Relaxed structures: ZrSe3 on HgI2

In the stack, the two sheets are strained by up to about 3% to share a cell.

The stack (Hg10I20Se54Zr18), relaxed in r2SCAN+rVV10:
102
Lattice="9.524 0 0 0.2213 19.6861 0 0 0 27.4585" pbc="T T F"
I 1.92 0.988 6.979
I 5.744 2.952 6.983
I 0.059 4.923 6.981
I 3.885 6.889 6.984
I 7.719 8.859 6.982
I 2.026 10.828 6.985
I 5.859 12.797 6.979
I 9.689 14.766 6.985
I 3.999 16.734 6.977
I 7.826 18.7 6.987
Hg 3.827 1.979 8.814
Hg 7.665 3.935 8.803
Hg 1.973 5.903 8.813
Hg 5.799 7.877 8.806
Hg 9.633 9.846 8.809
Hg 3.947 11.809 8.806
Hg 7.771 13.782 8.809
Hg 2.084 15.754 8.805
Hg 5.91 17.712 8.814
Hg 0.227 19.684 8.801
I 4.742 0.011 10.609
I 8.606 1.953 10.603
I 2.89 3.951 10.628
I 6.748 5.893 10.602
I 1.026 7.888 10.613
I 4.883 9.83 10.615
I 8.695 11.83 10.616
I 3.029 13.77 10.599
I 6.828 15.759 10.622
I 1.169 17.71 10.61
Se 1.588 0.25 14.234
Se 2.95 2.162 14.233
Se 9.305 4.348 14.205
Se 4.831 4.626 14.248
Se 3.005 8.724 14.232
Se 8.041 9.002 14.221
Se 6.235 13.099 14.208
Se 3.079 15.298 14.237
Se 4.968 17.744 14.238
Se 7.949 2.434 14.297
Se 6.155 6.565 14.279
Se 1.671 6.792 14.272
Se 9.404 10.915 14.262
Se 4.876 11.185 14.269
Se 1.736 13.371 14.27
Se 8.126 15.545 14.275
Se 9.447 17.485 14.261
Se 6.32 19.665 14.256
Zr 3.844 0.114 15.857
Zr 0.697 2.31 15.855
Zr 7.071 4.504 15.872
Zr 3.915 6.681 15.871
Zr 0.767 8.861 15.864
Zr 7.142 11.056 15.854
Zr 3.993 13.251 15.861
Zr 0.844 15.433 15.873
Zr 7.21 17.612 15.872
Se 8.609 0.12 16.841
Se 5.454 2.308 16.841
Se 2.307 4.492 16.84
Se 8.682 6.682 16.841
Se 5.53 8.871 16.841
Se 2.382 11.055 16.842
Se 8.753 13.242 16.841
Se 5.603 15.43 16.84
Se 2.456 17.62 16.84
Se 2.27 1.215 17.826
Se 8.65 3.405 17.832
Se 5.492 5.59 17.839
Se 2.346 7.78 17.837
Se 8.716 9.965 17.829
Se 5.57 12.154 17.828
Se 2.421 14.338 17.836
Se 8.792 16.528 17.839
Se 5.639 18.716 17.833
Zr 7.035 1.218 18.808
Zr 3.883 3.403 18.81
Zr 0.734 5.589 18.811
Zr 7.108 7.78 18.809
Zr 3.958 9.967 18.81
Zr 0.807 12.151 18.81
Zr 7.182 14.341 18.809
Zr 4.031 16.528 18.81
Zr 0.882 18.714 18.81
Se 9.289 1.093 20.411
Se 4.792 1.356 20.434
Se 6.137 3.28 20.413
Se 1.642 3.541 20.436
Se 2.985 5.466 20.416
Se 8.016 5.733 20.435
Se 9.363 7.655 20.411
Se 4.867 7.919 20.434
Se 6.211 9.844 20.413
Se 1.716 10.104 20.436
Se 3.06 12.028 20.416
Se 8.089 12.294 20.435
Se 9.436 14.216 20.411
Se 4.94 14.48 20.434
Se 6.284 16.405 20.413
Se 1.79 16.666 20.435
Se 3.134 18.591 20.416
Se 8.163 18.857 20.435
